Relaxed point defects in KBO2 (R-3c)

Each is one defect in a periodic cell, named by the atoms that it adds and removes. Nearby atoms may have rearranged, and its site needn't be the most stable one. Unless it was free, the lattice is the bulk crystal's, which may come from another functional.

B in place of one O atom (B25K24O47, charge +3), relaxed in r2SCAN:
96
Lattice="6.3775 -3.682 -9.6543 0 7.3641 -9.6543 6.3775 3.682 9.6543" pbc="T T T"
O 5.74 2.528 -13.963
B 7.154 2.473 -13.922
B 4.987 3.725 -13.935
O 7.813 3.73 -13.931
O 5.744 4.925 -13.943
B 7.159 4.983 -13.885
K 5.665 0.039 -12.735
O 7.021 4.748 -10.692
B 7.8 3.589 -10.464
O 7.067 2.389 -10.377
B 5.632 4.826 -10.421
B 5.654 2.331 -10.287
O 4.989 3.577 -10.279
O 9.108 3.655 -10.302
O 5.014 5.981 -10.289
O 5.01 1.185 -10.204
K 7.301 0.034 -9.17
K 2.87 4.751 -9.083
K 8.425 5.995 -8.952
B 10.917 7.493 -8.79
B 5.937 -2.712 -8.152
O 10.913 6.218 -7.968
B 12.214 6.573 -8.034
O 7.212 -2.437 -7.863
K 3.487 1.284 -7.856
K 9.842 2.383 -7.916
O 0.711 6.185 -7.75
O 2.883 7.304 -7.789
B 1.617 7.352 -7.792
K 5.582 7.371 -7.735
O 7.673 1.244 -6.753
B 7.039 2.398 -6.681
O 5.633 2.474 -6.67
O 3.584 3.71 -6.663
O 7.729 3.635 -6.591
K 0.899 3.675 -6.583
B 4.896 3.68 -6.621
O 5.67 4.856 -6.528
B 7.071 4.888 -6.493
O 7.734 6.026 -6.459
K 8.963 8.482 -6.487
O 11.402 2.461 -5.58
O 2.774 0.012 -5.514
K 5.584 0.05 -5.38
K 9.946 4.866 -5.372
O 4.995 8.722 -5.353
K 3.648 6.176 -5.342
K 9.115 1.276 -4.449
K 2.849 2.527 -4.267
O 10.049 7.403 -4.272
O 7.819 -1.239 -4.18
O 1.427 5.014 -4.248
K 7.142 7.37 -4.178
K 3.603 -1.167 -3.093
O 5.003 1.303 -3.054
B 5.669 2.438 -3.069
O 7.086 2.477 -3.061
O 5.026 3.691 -3.093
B 7.84 3.673 -3.076
O 9.159 3.656 -3.092
B 5.689 4.934 -3.056
O 7.101 4.872 -3.057
O 5.038 6.077 -3.015
K 3.615 8.466 -3.022
O 1.429 -0.014 -1.897
K 7.001 0.022 -1.864
B 0.826 1.256 -1.858
O 1.454 2.388 -1.905
K 2.87 4.799 -1.878
K 9.192 6.183 -1.87
O 7.789 8.628 -1.826
B 7.181 9.773 -1.826
O 12.146 1.208 -1.624
O 5.741 9.856 -1.64
B 11.587 0.012 -1.311
K 3.684 1.115 -0.673
K 9.818 2.741 -0.734
K 5.594 7.234 -0.699
O 10.479 0.026 -0.446
O 7.792 1.277 0.619
O 5.697 2.433 0.615
B 7.107 2.408 0.631
O 3.604 3.585 0.59
B 4.919 3.615 0.6
O 5.643 4.829 0.597
B 7.053 4.916 0.623
O 7.683 6.074 0.609
O 7.737 3.674 0.654
O 11.071 1.5 1.466
K 2.881 2.56 3.067
B 7.837 3.725 4.212
O 7.09 4.927 4.179
B 5.676 4.999 4.16
B 5.656 2.496 4.299
O 7.066 2.545 4.334
O 5.005 3.756 4.261

B in place of one O atom (B25K24O47, charge +2, atomic moments summing to 0.6 μB), relaxed in r2SCAN:
96
Lattice="6.3775 -3.682 -9.6543 0 7.3641 -9.6543 6.3775 3.682 9.6543" pbc="T T T"
O 5.743 2.523 -13.9
B 7.155 2.462 -13.883
B 4.998 3.724 -13.889
O 7.824 3.712 -13.855
O 5.762 4.92 -13.845
B 7.175 4.968 -13.828
K 5.651 0.016 -12.738
O 7.022 4.76 -10.639
O 7.064 2.395 -10.35
B 7.799 3.595 -10.438
B 5.628 4.836 -10.403
B 5.65 2.338 -10.282
O 4.986 3.586 -10.26
O 9.11 3.655 -10.303
O 5.003 5.989 -10.304
O 4.997 1.196 -10.231
K 7.232 -0.036 -9.184
K 2.832 4.783 -9.09
K 8.507 6.03 -8.95
B 11.013 7.516 -8.701
O 7.28 -2.436 -7.974
B 5.923 -2.731 -7.857
K 3.477 1.248 -7.886
K 9.816 2.395 -7.925
O 10.856 6.254 -7.862
B 1.615 7.343 -7.858
O 2.905 7.271 -7.855
O 0.728 6.187 -7.768
K 5.563 7.356 -7.769
B 12.181 6.7 -7.702
O 7.664 1.228 -6.742
O 5.616 2.448 -6.676
B 7.023 2.378 -6.675
O 3.563 3.675 -6.679
O 7.706 3.619 -6.583
K 0.875 3.715 -6.62
B 4.874 3.653 -6.639
O 5.641 4.832 -6.555
B 7.043 4.871 -6.506
O 7.698 6.011 -6.468
K 9.012 8.438 -6.533
O 11.401 2.449 -5.602
O 2.775 -0.002 -5.539
K 5.577 -0.021 -5.425
K 9.962 4.904 -5.417
K 3.617 6.181 -5.384
O 4.994 8.71 -5.371
K 9.128 1.251 -4.451
K 2.844 2.515 -4.293
O 7.843 -1.255 -4.152
O 1.424 4.999 -4.242
K 7.156 7.38 -4.196
O 10.06 7.409 -4.25
K 3.61 -1.154 -3.098
O 5.011 1.305 -3.084
B 5.676 2.441 -3.087
O 7.093 2.477 -3.075
O 5.033 3.695 -3.096
B 7.852 3.671 -3.084
O 9.17 3.65 -3.102
B 5.701 4.939 -3.05
O 7.113 4.872 -3.06
O 5.053 6.083 -3.002
K 3.651 8.475 -3.014
O 1.471 2.399 -1.951
O 1.452 0 -1.943
K 6.994 0.013 -1.866
B 0.838 1.267 -1.875
K 2.861 4.804 -1.876
K 9.193 6.189 -1.869
O 7.812 8.642 -1.871
B 7.198 9.788 -1.85
O 12.176 1.219 -1.618
O 5.774 9.871 -1.648
B 11.631 0.021 -1.247
K 3.649 1.121 -0.659
K 9.842 2.681 -0.704
K 5.602 7.319 -0.652
O 10.547 0.023 -0.391
O 7.736 1.279 0.578
B 7.069 2.417 0.601
O 5.658 2.458 0.619
O 3.577 3.626 0.577
B 4.892 3.645 0.59
O 7.712 3.678 0.6
O 5.628 4.854 0.578
B 7.04 4.925 0.589
O 7.683 6.075 0.581
O 11.072 1.568 1.498
K 2.859 2.511 3.026
O 7.092 4.914 4.116
B 5.678 4.986 4.115
B 5.656 2.482 4.25
O 5.006 3.743 4.208
B 7.837 3.709 4.16
O 7.066 2.528 4.255
